Relaxed crystal structures

Ti2Al3 (P4/m), relaxed in r2SCAN:
{"group": "P4/m", "cell": {"a": 6.291, "c": 4.016}, "sites": [["Ti", "4j", 0.3798, 0.1975, 0], ["Al", "1a", 0, 0, 0], ["Al", "1d", 0.5, 0.5, 0.5], ["Al", "4k", 0.1014, 0.3097, 0.5]]}

Ti5Al11 (I-4m2), relaxed in r2SCAN:
{"group": "I-4m2", "cell": {"a": 3.952, "c": 32.072}, "sites": [["Ti", "2a", 0, 0, 0], ["Ti", "4e", 0, 0, 0.1205], ["Ti", "4f", 0, 0.5, 0.1914], ["Al", "2b", 0, 0, 0.5], ["Al", "4f", 0, 0.5, 0.0619], ["Al", "4f", 0, 0.5, 0.9382], ["Al", "4e", 0, 0, 0.3732], ["Al", "4f", 0, 0.5, 0.8149], ["Al", "4e", 0, 0, 0.2501]]}
